Relaxed structures from a DFT study of W at the coincidence interface of Ru(0001) with β-Si3N4(0001)

They can include metastable forms and reference structures, such as a clean host or a free molecule. Learned potentials proposed many of the starting structures, and made any amorphous part.

A periodic cell (N96Ru149Si72W), relaxed in r2SCAN with the first 67 atoms held:
318
Lattice="13.5215 0 0 -6.7608 11.71 0 0 0 24.551" pbc="T T T"
Ru 2.24 0.791 0.638
Ru 4.955 5.45 0.638
Ru -3.128 5.488 0.618
Ru -0.438 5.472 0.638
Ru 6.314 7.772 0.618
Ru -3.189 10.163 0.618
Ru 4.944 0.763 0.735
Ru -0.457 0.888 0.662
Ru -1.814 3.144 0.735
Ru 6.22 3.066 0.662
Ru 9.002 3.11 0.68
Ru 7.588 5.405 0.707
Ru -1.715 7.775 0.707
Ru 0.995 7.759 0.662
Ru 3.627 7.806 0.735
Ru -0.434 10.147 0.68
Ru -5.877 10.243 0.707
Ru 4.95 10.166 0.68
Ru 7.614 0.785 0.839
Ru 10.392 0.82 0.839
Ru 3.578 3.05 0.823
Ru 0.849 3.183 0.823
Ru 2.329 5.48 0.823
Ru -4.508 7.808 0.788
Ru 2.273 10.108 0.839
N 11.282 1.07 21.818
N 2.063 1.39 21.819
N 6.953 1.432 21.818
N 4.525 4.998 21.819
N 0.169 5.326 21.819
N 8.827 5.316 21.804
N -2.257 8.893 21.804
N 2.044 9.211 21.818
N 6.948 9.215 21.804
Si 9.543 3.704 21.879
Si -1.563 5.524 21.944
Si 5.563 6.399 21.944
Si 5.194 9.401 21.879
Si -1.219 10.318 21.879
Si -4.003 11.5 21.944
N 4.497 0.027 22.009
Si 5.221 1.648 21.953
Si -1.186 2.462 21.953
N -2.228 3.9 22.009
Si 2.723 7.603 21.953
N 4.488 7.787 22.009
N 9.013 0.001 23.216
Si 10.805 0.17 23.215
Si 7.971 1.469 23.215
N 8.974 2.833 23.203
N 2.252 3.904 23.213
Si 8.375 6.158 23.232
N -4.508 7.808 23.184
Si -2.761 8.08 23.232
Si 7.904 9.185 23.232
Si 1.502 10.075 23.215
N -0.181 10.261 23.203
N 4.724 10.329 23.203
Si 1.597 2.174 23.281
Si 4.079 4.202 23.281
Si 1.082 5.337 23.281
N -0.166 2.264 23.372
N 4.882 2.631 23.372
N -2.109 6.414 23.38
N 6.606 6.427 23.38
N 2.041 6.818 23.372
N -4.501 10.583 23.38
Ru 10.34 3.92 2.737
Ru 4.985 8.601 2.735
Ru -1.804 10.9 2.737
Ru 0.916 1.542 2.777
Ru 3.596 1.508 2.807
Ru 6.288 1.57 2.787
Ru 11.732 1.577 2.792
Ru -0.492 3.94 2.806
Ru 2.253 3.904 2.82
Ru 4.968 3.926 2.78
Ru 7.649 3.891 2.761
Ru -1.826 6.235 2.844
Ru 0.879 6.245 2.779
Ru 9.012 6.202 2.757
Ru 3.657 6.264 2.809
Ru 6.313 6.269 2.842
Ru -3.116 8.608 2.758
Ru -0.432 8.587 2.764
Ru 2.259 8.565 2.785
Ru 7.625 8.612 2.757
Ru -4.486 10.916 2.843
Ru 6.301 10.946 2.764
Ru 8.995 1.581 2.867
Ru 0.894 10.902 2.864
Ru 3.633 10.942 2.864
Ru 2.251 0.776 4.909
Ru 4.958 0.771 4.935
Ru 7.643 0.774 4.928
Ru 10.368 0.793 4.945
Ru 13.07 0.777 4.918
Ru 0.885 3.114 4.923
Ru 3.616 3.114 4.927
Ru 6.308 3.119 4.926
Ru 9.017 3.146 4.917
Ru 11.703 3.126 4.928
Ru -0.453 5.47 4.909
Ru 2.252 5.478 4.927
Ru 4.961 5.462 4.911
Ru 7.663 5.457 4.906
Ru 10.355 5.451 4.922
Ru -1.801 7.814 4.904
Ru 0.901 7.803 4.927
Ru 3.608 7.816 4.934
Ru 6.303 7.816 4.921
Ru 9.013 7.805 4.905
Ru -3.144 10.145 4.922
Ru -0.472 10.139 4.924
Ru 2.256 10.134 4.926
Ru 4.977 10.133 4.918
Ru 7.65 10.147 4.904
Ru 2.252 3.903 7.044
Ru 9.019 6.261 7.047
Ru -3.171 8.583 7.047
Ru 7.675 8.573 7.045
Ru 0.903 1.566 7.093
Ru 3.611 1.582 7.093
Ru 6.314 1.581 7.094
Ru 9.009 1.566 7.089
Ru 11.748 1.555 7.092
Ru -0.435 3.89 7.096
Ru 4.955 3.899 7.091
Ru 7.672 3.901 7.072
Ru 10.373 3.881 7.074
Ru 0.909 6.244 7.09
Ru 3.588 6.24 7.094
Ru 6.316 6.24 7.08
Ru -1.801 6.253 7.08
Ru -0.453 8.593 7.067
Ru 2.236 8.58 7.094
Ru 4.944 8.589 7.075
Ru -4.511 10.927 7.082
Ru -1.796 10.944 7.073
Ru 0.902 10.934 7.086
Ru 3.606 10.913 7.081
Ru 6.3 10.924 7.067
Ru -0.412 0.734 9.247
Ru 2.259 0.805 9.161
Ru 7.649 0.781 9.227
W 10.376 0.777 9.228
Ru 4.955 0.854 9.216
Ru -1.748 3.096 9.217
Ru 9.018 3.121 9.223
Ru 6.323 3.158 9.248
Ru -0.425 5.461 9.163
Ru 4.939 5.451 9.164
Ru 7.718 5.463 9.155
Ru 10.349 5.462 9.15
Ru -4.506 7.806 9.234
Ru 0.856 7.796 9.249
Ru 3.538 7.774 9.213
Ru 6.324 7.806 9.152
Ru -1.83 7.864 9.153
Ru -3.153 10.13 9.15
Ru 2.224 10.141 9.224
Ru 4.96 10.145 9.223
Ru 7.62 10.094 9.151
Ru -0.445 10.155 9.21
Ru 0.903 3.09 9.262
Ru 3.634 3.14 9.266
Ru 2.222 5.48 9.265
Ru -1.842 6.276 11.111
Ru 6.359 6.264 11.118
Ru -4.517 10.879 11.109
Ru 10.498 3.91 11.228
Ru 4.9 8.459 11.22
Ru -1.876 11.035 11.221
Ru 11.738 1.426 11.299
Ru 9.043 1.509 11.294
Ru 6.423 1.642 11.29
Ru 2.25 3.899 11.261
Ru 7.68 4.008 11.331
Ru 9.04 6.191 11.308
Ru -3.118 8.638 11.312
Ru -0.552 8.563 11.325
Ru 2.126 8.641 11.289
Ru 7.602 8.59 11.31
Ru 3.552 10.931 11.287
Ru 6.383 10.853 11.331
Ru 0.928 10.97 11.274
Ru 0.976 1.511 11.353
Ru 3.569 1.658 11.384
Ru -0.342 3.899 11.384
Ru 4.973 3.991 11.358
Ru 0.823 6.215 11.359
Ru 3.541 6.164 11.381
N 2.099 1.39 13.225
N 4.505 5.031 13.226
N 0.148 5.297 13.226
N 8.661 5.288 13.227
N -2.157 8.768 13.228
N 7.002 9.371 13.225
N 11.289 1.219 13.323
N 6.811 1.39 13.323
Si 5.102 1.551 13.334
Si -1.219 2.613 13.332
Si 9.374 3.728 13.316
Si -1.585 5.591 13.285
Si 5.624 6.386 13.287
Si 2.862 7.557 13.333
N 2.147 9.117 13.324
Si 5.293 9.539 13.308
Si -1.158 10.164 13.312
Si -4.053 11.45 13.282
N 11.135 3.982 13.366
N 4.631 7.885 13.363
N -2.258 11.565 13.359
N 2.249 3.905 14.521
N 9.006 0.002 14.551
Si 10.757 0.26 14.629
Si 7.91 1.392 14.629
Si 1.564 2.295 14.619
Si 3.985 4.117 14.621
Si 1.199 5.303 14.621
Si 8.275 6.208 14.64
N 9.009 7.809 14.578
Si -2.758 7.973 14.641
Si 7.991 9.246 14.639
Si 1.593 10.066 14.628
N -0.182 2.518 14.726
N 4.663 2.494 14.728
N 8.928 2.832 14.71
N -2.048 6.394 14.747
N 6.552 6.385 14.748
N 2.266 6.702 14.726
N -0.163 10.228 14.709
N 4.74 10.37 14.707
N -4.517 10.65 14.745
N 4.513 0.004 16.113
N 11.262 1.059 16.116
N 2.018 1.432 16.098
N 6.967 1.426 16.116
Si 5.217 1.625 16.145
Si -1.21 2.475 16.144
Si 9.494 3.713 16.119
N 11.26 3.895 16.113
N 4.507 4.942 16.099
N 0.224 5.342 16.099
N 8.779 5.331 16.092
Si -1.538 5.511 16.145
Si 5.533 6.384 16.146
Si 2.741 7.616 16.144
N 4.496 7.818 16.113
N -2.25 8.847 16.092
N 2.037 9.231 16.115
N 6.98 9.249 16.091
Si 5.221 9.439 16.117
Si -1.207 10.276 16.119
Si -4.008 11.533 16.144
N 9.011 0.002 17.53
Si 10.768 0.196 17.54
Si 7.964 1.427 17.54
Si 1.535 2.289 17.539
N 2.25 3.905 17.522
Si 4.007 4.094 17.54
Si 1.208 5.332 17.539
Si 8.293 6.193 17.529
N 9.011 7.809 17.519
Si -2.753 7.995 17.529
Si 7.97 9.238 17.528
Si 1.539 10.093 17.539
N -0.223 2.46 17.582
N 4.737 2.486 17.584
N 8.993 2.868 17.555
N -2.018 6.383 17.579
N 6.53 6.363 17.579
N 2.236 6.769 17.582
N -0.223 10.263 17.555
N 4.741 10.295 17.554
N -4.522 10.68 17.578
N 4.502 0.004 19.029
N 11.284 1.037 18.982
N 2.015 1.424 18.983
N 6.979 1.452 18.982
Si 5.218 1.621 19.028
Si -1.21 2.477 19.027
Si 9.511 3.716 18.99
N -2.253 3.906 19.03
N 4.518 4.941 18.984
N 8.774 5.327 18.967
N 0.22 5.35 18.984
Si -1.54 5.521 19.023
Si 5.546 6.38 19.023
Si 2.745 7.616 19.027
N 4.504 7.805 19.029
N -2.242 8.843 18.968
N 2.011 9.226 18.981
N 6.981 9.255 18.967
Si 5.218 9.422 18.989
Si -1.215 10.286 18.99
Si -4.014 11.524 19.022
N 9.012 0.001 20.44
Si 10.775 0.182 20.408
Si 7.975 1.438 20.408
Si 1.538 2.287 20.418
N 9.017 2.867 20.42
N 2.252 3.905 20.442
Si 4.01 4.095 20.419
Si 1.208 5.332 20.418
Si 8.296 6.196 20.397
N -4.509 7.808 20.418
Si -2.754 7.994 20.398
Si 7.974 9.235 20.397
Si 1.527 10.094 20.408
N -0.232 10.282 20.42
N 4.732 10.274 20.42
N -0.218 2.463 20.471
N 4.734 2.487 20.471
N -2.031 6.383 20.467
N 6.539 6.375 20.467
N 2.238 6.764 20.471
N -4.514 10.667 20.467

A periodic cell (N96Ru149Si72W), relaxed in r2SCAN with the first 67 atoms held:
318
Lattice="13.5215 0 0 -6.7608 11.71 0 0 0 24.551" pbc="T T T"
Ru 2.24 0.791 0.638
Ru 4.955 5.45 0.638
Ru -3.128 5.488 0.618
Ru -0.438 5.472 0.638
Ru 6.314 7.772 0.618
Ru -3.189 10.163 0.618
Ru 4.944 0.763 0.735
Ru -0.457 0.888 0.662
Ru -1.814 3.144 0.735
Ru 6.22 3.066 0.662
Ru 9.002 3.11 0.68
Ru 7.588 5.405 0.707
Ru -1.715 7.775 0.707
Ru 0.995 7.759 0.662
Ru 3.627 7.806 0.735
Ru -0.434 10.147 0.68
Ru -5.877 10.243 0.707
Ru 4.95 10.166 0.68
Ru 7.614 0.785 0.839
Ru 10.392 0.82 0.839
Ru 3.578 3.05 0.823
Ru 0.849 3.183 0.823
Ru 2.329 5.48 0.823
Ru -4.508 7.808 0.788
Ru 2.273 10.108 0.839
N 11.282 1.07 21.818
N 2.063 1.39 21.819
N 6.953 1.432 21.818
N 4.525 4.998 21.819
N 0.169 5.326 21.819
N 8.827 5.316 21.804
N -2.257 8.893 21.804
N 2.044 9.211 21.818
N 6.948 9.215 21.804
Si 9.543 3.704 21.879
Si -1.563 5.524 21.944
Si 5.563 6.399 21.944
Si 5.194 9.401 21.879
Si -1.219 10.318 21.879
Si -4.003 11.5 21.944
N 4.497 0.027 22.009
Si 5.221 1.648 21.953
Si -1.186 2.462 21.953
N -2.228 3.9 22.009
Si 2.723 7.603 21.953
N 4.488 7.787 22.009
N 9.013 0.001 23.216
Si 10.805 0.17 23.215
Si 7.971 1.469 23.215
N 8.974 2.833 23.203
N 2.252 3.904 23.213
Si 8.375 6.158 23.232
N -4.508 7.808 23.184
Si -2.761 8.08 23.232
Si 7.904 9.185 23.232
Si 1.502 10.075 23.215
N -0.181 10.261 23.203
N 4.724 10.329 23.203
Si 1.597 2.174 23.281
Si 4.079 4.202 23.281
Si 1.082 5.337 23.281
N -0.166 2.264 23.372
N 4.882 2.631 23.372
N -2.109 6.414 23.38
N 6.606 6.427 23.38
N 2.041 6.818 23.372
N -4.501 10.583 23.38
Ru 10.341 3.922 2.738
Ru 4.985 8.605 2.741
Ru -1.802 10.9 2.736
Ru 0.917 1.543 2.778
Ru 3.597 1.509 2.807
Ru 6.291 1.57 2.789
Ru 11.735 1.577 2.79
Ru -0.492 3.94 2.808
Ru 2.255 3.905 2.82
Ru 4.969 3.926 2.78
Ru 7.652 3.891 2.763
Ru -1.825 6.236 2.845
Ru 0.88 6.245 2.78
Ru 9.014 6.202 2.757
Ru 3.659 6.264 2.807
Ru 6.315 6.268 2.84
Ru -3.114 8.608 2.758
Ru -0.431 8.588 2.764
Ru 2.261 8.568 2.788
Ru 7.626 8.615 2.759
Ru -4.484 10.917 2.84
Ru 6.3 10.946 2.767
Ru 8.994 1.585 2.862
Ru 0.893 10.904 2.861
Ru 3.637 10.939 2.864
Ru 2.251 0.777 4.908
Ru 4.963 0.772 4.935
Ru 7.649 0.779 4.933
Ru 10.373 0.799 4.926
Ru 13.065 0.787 4.92
Ru 0.89 3.119 4.925
Ru 3.619 3.116 4.927
Ru 6.311 3.121 4.927
Ru 9.015 3.145 4.925
Ru 11.71 3.122 4.936
Ru -0.451 5.469 4.91
Ru 2.255 5.479 4.927
Ru 4.964 5.465 4.909
Ru 7.668 5.456 4.906
Ru 10.357 5.454 4.923
Ru -4.508 7.808 4.906
Ru -1.799 7.816 4.904
Ru 0.904 7.807 4.927
Ru 3.604 7.817 4.928
Ru 6.311 7.819 4.914
Ru -3.14 10.147 4.921
Ru -0.47 10.142 4.925
Ru 2.261 10.133 4.923
Ru 4.974 10.137 4.94
Ru 7.654 10.144 4.896
Ru 2.26 3.905 7.043
Ru 9.024 6.262 7.045
Ru -3.167 8.588 7.046
Ru 11.74 1.545 7.095
Ru 0.903 1.569 7.092
Ru 3.613 1.583 7.094
Ru 6.32 1.583 7.092
Ru 9.025 1.565 7.093
Ru -0.432 3.893 7.094
Ru 4.957 3.903 7.092
Ru 7.673 3.901 7.068
Ru 10.377 3.888 7.072
Ru 0.911 6.245 7.089
Ru 3.592 6.24 7.097
Ru 6.323 6.24 7.082
Ru -1.797 6.254 7.08
Ru -0.449 8.598 7.067
Ru 2.243 8.585 7.092
Ru 4.949 8.583 7.075
Ru 7.675 8.579 7.052
Ru -4.507 10.926 7.083
Ru -1.79 10.947 7.07
Ru 0.902 10.935 7.088
Ru 3.601 10.932 7.096
Ru 6.318 10.93 7.068
Ru 10.357 5.469 9.149
Ru -0.427 0.76 9.249
Ru 2.253 0.806 9.16
Ru 7.666 0.796 9.218
Ru 10.381 0.788 9.226
Ru 4.967 0.854 9.212
Ru -1.741 3.084 9.213
Ru 9.015 3.118 9.217
Ru 6.329 3.161 9.249
Ru 7.734 5.449 9.155
Ru -0.427 5.458 9.162
Ru 4.944 5.452 9.167
Ru -4.503 7.806 9.235
Ru 0.864 7.805 9.247
Ru 3.535 7.775 9.217
Ru 6.337 7.805 9.157
Ru -1.825 7.862 9.151
Ru -3.139 10.137 9.152
Ru 2.231 10.139 9.221
Ru 7.635 10.093 9.164
Ru -0.451 10.159 9.212
Ru 0.909 3.1 9.263
Ru 3.637 3.141 9.266
Ru 2.222 5.474 9.266
W 4.945 10.151 9.251
Ru 6.373 6.248 11.121
Ru -1.836 6.279 11.111
Ru -4.504 10.886 11.109
Ru 10.503 3.914 11.223
Ru 4.908 8.425 11.239
Ru -1.868 11.041 11.227
Ru 11.732 1.42 11.296
Ru 9.041 1.52 11.27
Ru 6.433 1.64 11.288
Ru 2.258 3.898 11.265
Ru 7.692 4 11.337
Ru 9.049 6.188 11.309
Ru -3.11 8.641 11.309
Ru -0.545 8.568 11.322
Ru 7.605 8.592 11.308
Ru 2.132 8.65 11.288
Ru 3.546 10.934 11.292
Ru 0.924 10.973 11.262
Ru 0.975 1.512 11.352
Ru 3.567 1.653 11.38
Ru -0.342 3.904 11.383
Ru 4.975 3.989 11.36
Ru 0.825 6.219 11.356
Ru 3.542 6.153 11.387
Ru 6.4 10.861 11.366
N 2.1 1.389 13.225
N 4.51 5.033 13.226
N 0.15 5.298 13.223
N 8.665 5.289 13.226
N -2.155 8.769 13.228
N 7 9.389 13.221
N 11.305 1.216 13.326
N 6.818 1.387 13.322
Si 5.108 1.553 13.33
Si -1.215 2.614 13.33
Si 9.376 3.727 13.311
Si -1.584 5.592 13.284
Si 5.627 6.391 13.287
Si 2.872 7.559 13.332
N 2.168 9.129 13.321
Si 5.288 9.548 13.306
Si -1.154 10.162 13.313
Si -4.046 11.452 13.285
N 11.138 3.981 13.36
N 4.637 7.892 13.38
N -2.251 11.566 13.362
N 2.253 3.907 14.519
N 9.012 0.005 14.55
Si 10.763 0.261 14.632
Si 7.916 1.394 14.628
Si 1.568 2.297 14.619
Si 3.989 4.119 14.62
Si 1.202 5.306 14.618
Si 8.277 6.209 14.64
N 9.009 7.812 14.575
Si -2.758 7.975 14.64
Si 7.991 9.251 14.637
Si 1.6 10.07 14.628
N -0.178 2.521 14.724
N 4.668 2.495 14.725
N 8.933 2.833 14.709
N -2.048 6.395 14.746
N 6.555 6.386 14.749
N 2.266 6.707 14.724
N -0.156 10.226 14.708
N 4.742 10.373 14.711
N -4.512 10.651 14.747
N 4.517 0.005 16.112
N 11.266 1.062 16.117
N 2.021 1.434 16.098
N 6.971 1.427 16.115
Si 5.221 1.626 16.143
Si -1.206 2.477 16.143
Si 9.497 3.715 16.118
N 11.263 3.897 16.112
N 4.509 4.943 16.099
N 0.227 5.344 16.096
N 8.782 5.332 16.091
Si -1.535 5.512 16.144
Si 5.535 6.385 16.147
Si 2.743 7.618 16.144
N 4.498 7.818 16.118
N -2.248 8.848 16.092
N 2.041 9.234 16.115
N 6.982 9.251 16.089
Si 5.222 9.439 16.118
Si -1.203 10.276 16.118
Si -4.004 11.534 16.145
N 9.013 0.003 17.53
Si 10.77 0.197 17.54
Si 7.967 1.428 17.539
Si 1.538 2.29 17.539
N 2.252 3.906 17.521
Si 4.009 4.095 17.539
Si 1.21 5.333 17.538
Si 8.295 6.194 17.529
N -4.509 7.809 17.518
Si -2.751 7.996 17.529
Si 7.972 9.239 17.527
Si 1.542 10.094 17.539
N -0.221 2.462 17.582
N 4.739 2.486 17.582
N 8.995 2.869 17.554
N -2.016 6.384 17.578
N 6.532 6.364 17.579
N 2.237 6.77 17.582
N -0.221 10.263 17.554
N 4.743 10.296 17.555
N -4.52 10.681 17.578
N 4.504 0.004 19.029
N 11.286 1.038 18.982
N 2.016 1.425 18.983
N 6.98 1.453 18.981
Si 5.219 1.622 19.027
Si -1.209 2.478 19.027
Si 9.512 3.717 18.989
N -2.252 3.906 19.029
N 4.519 4.942 18.983
N 8.775 5.327 18.967
N 0.222 5.351 18.983
Si -1.539 5.522 19.023
Si 5.547 6.38 19.023
Si 2.746 7.617 19.027
N 4.505 7.806 19.031
N -2.241 8.844 18.968
N 2.013 9.226 18.981
N 6.983 9.256 18.966
Si 5.22 9.423 18.989
Si -1.214 10.287 18.989
Si -4.013 11.524 19.023
N 9.013 0.002 20.439
Si 10.776 0.182 20.408
Si 7.976 1.438 20.408
Si 1.538 2.287 20.418
N 9.017 2.868 20.419
N 2.252 3.905 20.442
Si 4.01 4.095 20.418
Si 1.208 5.332 20.418
Si 8.296 6.196 20.397
N -4.508 7.808 20.417
Si -2.753 7.994 20.397
Si 7.975 9.236 20.396
Si 1.527 10.095 20.408
N -0.232 10.282 20.42
N 4.732 10.275 20.42
N -0.217 2.464 20.471
N 4.735 2.487 20.471
N -2.03 6.383 20.467
N 6.54 6.375 20.467
N 2.239 6.764 20.47
N -4.513 10.667 20.466

A periodic cell (N96Ru149Si72W), relaxed in r2SCAN with the first 67 atoms held:
318
Lattice="13.5215 0 0 -6.7608 11.71 0 0 0 24.551" pbc="T T T"
Ru 2.24 0.791 0.638
Ru 4.955 5.45 0.638
Ru -3.128 5.488 0.618
Ru -0.438 5.472 0.638
Ru 6.314 7.772 0.618
Ru -3.189 10.163 0.618
Ru 4.944 0.763 0.735
Ru -0.457 0.888 0.662
Ru -1.814 3.144 0.735
Ru 6.22 3.066 0.662
Ru 9.002 3.11 0.68
Ru 7.588 5.405 0.707
Ru -1.715 7.775 0.707
Ru 0.995 7.759 0.662
Ru 3.627 7.806 0.735
Ru -0.434 10.147 0.68
Ru -5.877 10.243 0.707
Ru 4.95 10.166 0.68
Ru 7.614 0.785 0.839
Ru 10.392 0.82 0.839
Ru 3.578 3.05 0.823
Ru 0.849 3.183 0.823
Ru 2.329 5.48 0.823
Ru -4.508 7.808 0.788
Ru 2.273 10.108 0.839
N 11.282 1.07 21.818
N 2.063 1.39 21.819
N 6.953 1.432 21.818
N 4.525 4.998 21.819
N 0.169 5.326 21.819
N 8.827 5.316 21.804
N -2.257 8.893 21.804
N 2.044 9.211 21.818
N 6.948 9.215 21.804
Si 9.543 3.704 21.879
Si -1.563 5.524 21.944
Si 5.563 6.399 21.944
Si 5.194 9.401 21.879
Si -1.219 10.318 21.879
Si -4.003 11.5 21.944
N 4.497 0.027 22.009
Si 5.221 1.648 21.953
Si -1.186 2.462 21.953
N -2.228 3.9 22.009
Si 2.723 7.603 21.953
N 4.488 7.787 22.009
N 9.013 0.001 23.216
Si 10.805 0.17 23.215
Si 7.971 1.469 23.215
N 8.974 2.833 23.203
N 2.252 3.904 23.213
Si 8.375 6.158 23.232
N -4.508 7.808 23.184
Si -2.761 8.08 23.232
Si 7.904 9.185 23.232
Si 1.502 10.075 23.215
N -0.181 10.261 23.203
N 4.724 10.329 23.203
Si 1.597 2.174 23.281
Si 4.079 4.202 23.281
Si 1.082 5.337 23.281
N -0.166 2.264 23.372
N 4.882 2.631 23.372
N -2.109 6.414 23.38
N 6.606 6.427 23.38
N 2.041 6.818 23.372
N -4.501 10.583 23.38
Ru 10.343 3.92 2.74
Ru 4.987 8.603 2.737
Ru -1.802 10.901 2.737
Ru 0.916 1.543 2.78
Ru 3.598 1.51 2.807
Ru 6.291 1.571 2.788
Ru 11.736 1.581 2.791
Ru -0.493 3.939 2.807
Ru 2.257 3.906 2.819
Ru 4.969 3.926 2.779
Ru 7.651 3.892 2.761
Ru -1.825 6.236 2.842
Ru 0.881 6.247 2.779
Ru 9.012 6.203 2.756
Ru 3.659 6.265 2.809
Ru 6.314 6.27 2.843
Ru -3.114 8.609 2.757
Ru -0.429 8.589 2.764
Ru 2.26 8.568 2.786
Ru 7.626 8.614 2.756
Ru -4.485 10.917 2.843
Ru 6.302 10.946 2.761
Ru 8.995 1.583 2.863
Ru 0.896 10.903 2.864
Ru 3.635 10.939 2.861
Ru -0.447 0.782 4.917
Ru 2.254 0.778 4.909
Ru 4.964 0.773 4.935
Ru 7.649 0.78 4.934
Ru 10.367 0.798 4.923
Ru 0.891 3.112 4.918
Ru 3.623 3.116 4.928
Ru 6.31 3.122 4.928
Ru 9.016 3.14 4.916
Ru 11.711 3.123 4.947
Ru -0.455 5.473 4.903
Ru 2.255 5.481 4.926
Ru 4.964 5.464 4.912
Ru 7.669 5.457 4.905
Ru 10.36 5.457 4.914
Ru -4.507 7.809 4.904
Ru -1.798 7.816 4.902
Ru 0.906 7.809 4.927
Ru 3.611 7.817 4.935
Ru 6.305 7.82 4.921
Ru -3.14 10.146 4.921
Ru -0.468 10.142 4.926
Ru 2.263 10.135 4.934
Ru 4.976 10.136 4.922
Ru 7.654 10.148 4.904
Ru 2.26 3.907 7.043
Ru 9.024 6.265 7.046
Ru -3.166 8.586 7.045
Ru 7.677 8.576 7.044
Ru 11.741 1.544 7.092
Ru 0.902 1.569 7.087
Ru 3.616 1.583 7.093
Ru 6.318 1.585 7.092
Ru 9.028 1.567 7.092
Ru -0.424 3.9 7.087
Ru 4.96 3.903 7.09
Ru 7.675 3.901 7.072
Ru 10.37 3.895 7.077
Ru 0.912 6.248 7.093
Ru 3.591 6.241 7.095
Ru 6.321 6.243 7.081
Ru -1.793 6.254 7.08
Ru -0.448 8.599 7.068
Ru 2.241 8.582 7.089
Ru 4.946 8.593 7.074
Ru -4.508 10.928 7.08
Ru -1.79 10.947 7.073
Ru 0.903 10.936 7.087
Ru 3.607 10.927 7.091
Ru 6.309 10.924 7.066
Ru -3.164 5.488 9.147
Ru -3.146 10.135 9.149
Ru -0.404 0.739 9.246
Ru 2.256 0.807 9.16
Ru 7.672 0.798 9.221
Ru 10.37 0.767 9.222
Ru 4.97 0.853 9.213
W -1.753 3.083 9.228
Ru 9.017 3.107 9.221
Ru -0.43 5.472 9.172
Ru 4.943 5.453 9.164
Ru 7.727 5.459 9.154
Ru -4.508 7.814 9.234
Ru 3.544 7.778 9.213
Ru 6.324 7.816 9.152
Ru -1.824 7.863 9.153
Ru 2.238 10.137 9.217
Ru 7.629 10.089 9.152
Ru -0.443 10.161 9.209
Ru 4.951 10.153 9.211
Ru 0.915 3.076 9.259
Ru 3.647 3.14 9.265
Ru 6.326 3.163 9.251
Ru 2.229 5.484 9.264
Ru 0.868 7.812 9.252
Ru -1.839 6.281 11.12
Ru 6.364 6.267 11.113
Ru -4.513 10.881 11.108
Ru 10.496 3.929 11.243
Ru 4.902 8.476 11.222
Ru -1.868 11.04 11.221
Ru 11.731 1.387 11.302
Ru 9.057 1.513 11.277
Ru 6.434 1.642 11.291
Ru 2.263 3.905 11.255
Ru 7.689 4.012 11.334
Ru 9.038 6.202 11.306
Ru -3.113 8.643 11.311
Ru -0.545 8.575 11.326
Ru 7.602 8.591 11.318
Ru 2.133 8.655 11.295
Ru 3.547 10.926 11.266
Ru 6.387 10.85 11.323
Ru 0.933 10.976 11.265
Ru 0.97 1.513 11.364
Ru 3.574 1.658 11.382
Ru -0.31 3.913 11.385
Ru 4.978 3.995 11.361
Ru 0.831 6.227 11.363
Ru 3.549 6.165 11.383
N 2.1 1.389 13.223
N 4.51 5.03 13.225
N 0.15 5.319 13.236
N 8.662 5.279 13.225
N -2.154 8.767 13.228
N 7.005 9.364 13.231
N 11.298 1.227 13.338
N 6.815 1.385 13.326
Si 5.106 1.55 13.332
Si -1.217 2.616 13.323
Si 9.374 3.716 13.321
Si -1.584 5.585 13.292
Si 5.631 6.385 13.285
Si 2.868 7.553 13.336
N 2.158 9.116 13.328
Si 5.298 9.536 13.313
Si -1.155 10.162 13.313
Si -4.051 11.449 13.282
N 11.137 3.978 13.367
N 4.636 7.882 13.359
N -2.255 11.564 13.358
N 2.251 3.907 14.521
N 9.012 0 14.554
Si 10.764 0.258 14.631
Si 7.915 1.388 14.632
Si 1.564 2.297 14.618
Si 3.987 4.117 14.62
Si 1.201 5.307 14.625
Si 8.279 6.202 14.639
N 9.013 7.804 14.578
Si -2.756 7.971 14.642
Si 7.995 9.242 14.642
Si 1.598 10.066 14.63
N -0.18 2.521 14.722
N 4.666 2.493 14.726
N 8.928 2.829 14.718
N 6.556 6.382 14.747
N 2.272 6.702 14.73
N -0.158 10.226 14.709
N 4.744 10.367 14.71
N -4.513 10.648 14.745
N -2.052 6.39 14.751
N 4.516 0.003 16.112
N 11.267 1.057 16.119
N 2.02 1.432 16.096
N 6.969 1.422 16.118
Si 5.219 1.624 16.145
Si -1.207 2.474 16.142
Si 9.497 3.711 16.123
N 11.262 3.894 16.117
N 4.509 4.941 16.098
N 0.226 5.343 16.102
N 8.781 5.329 16.093
Si -1.537 5.509 16.148
Si 5.537 6.382 16.145
Si 2.745 7.616 16.147
N 4.501 7.817 16.114
N -2.247 8.846 16.092
N 2.04 9.23 16.117
N 6.984 9.247 16.093
Si 5.225 9.437 16.119
Si -1.204 10.275 16.119
Si -4.006 11.532 16.144
N 9.013 0.001 17.532
Si 10.771 0.195 17.541
Si 7.966 1.425 17.541
Si 1.537 2.289 17.538
N 2.252 3.905 17.523
Si 4.009 4.094 17.539
Si 1.21 5.332 17.541
Si 8.296 6.192 17.529
N -4.509 7.808 17.52
Si -2.751 7.994 17.53
Si 7.973 9.237 17.53
Si 1.541 10.092 17.541
N -0.221 2.46 17.581
N 4.739 2.485 17.583
N 8.994 2.866 17.558
N -2.017 6.382 17.581
N 6.532 6.362 17.579
N 2.239 6.768 17.584
N -0.221 10.262 17.555
N 4.744 10.293 17.556
N -4.52 10.679 17.578
N 4.503 0.003 19.029
N 11.286 1.036 18.983
N 2.016 1.424 18.983
N 6.979 1.451 18.983
Si 5.219 1.621 19.027
Si -1.209 2.477 19.026
Si 9.512 3.716 18.991
N -2.252 3.905 19.031
N 4.519 4.94 18.983
N 0.222 5.35 18.985
N 8.775 5.326 18.968
Si -1.539 5.521 19.024
Si 5.548 6.379 19.023
Si 2.747 7.616 19.028
N 4.506 7.805 19.03
N -2.241 8.843 18.968
N 2.013 9.225 18.983
N 6.983 9.255 18.968
Si 5.22 9.422 18.99
Si -1.214 10.286 18.99
Si -4.013 11.524 19.022
N 9.013 0.001 20.441
Si 10.776 0.181 20.409
Si 7.975 1.437 20.409
Si 1.538 2.287 20.418
N 9.017 2.867 20.421
N 2.252 3.904 20.442
Si 4.01 4.095 20.418
Si 1.209 5.332 20.419
Si 8.296 6.195 20.397
N -4.508 7.808 20.418
Si -2.754 7.993 20.397
Si 7.975 9.235 20.397
Si 1.527 10.094 20.409
N -0.232 10.282 20.42
N 4.732 10.274 20.42
N -0.217 2.463 20.471
N 4.735 2.487 20.471
N -2.03 6.383 20.468
N 6.54 6.374 20.467
N 2.239 6.763 20.472
N -4.513 10.667 20.467
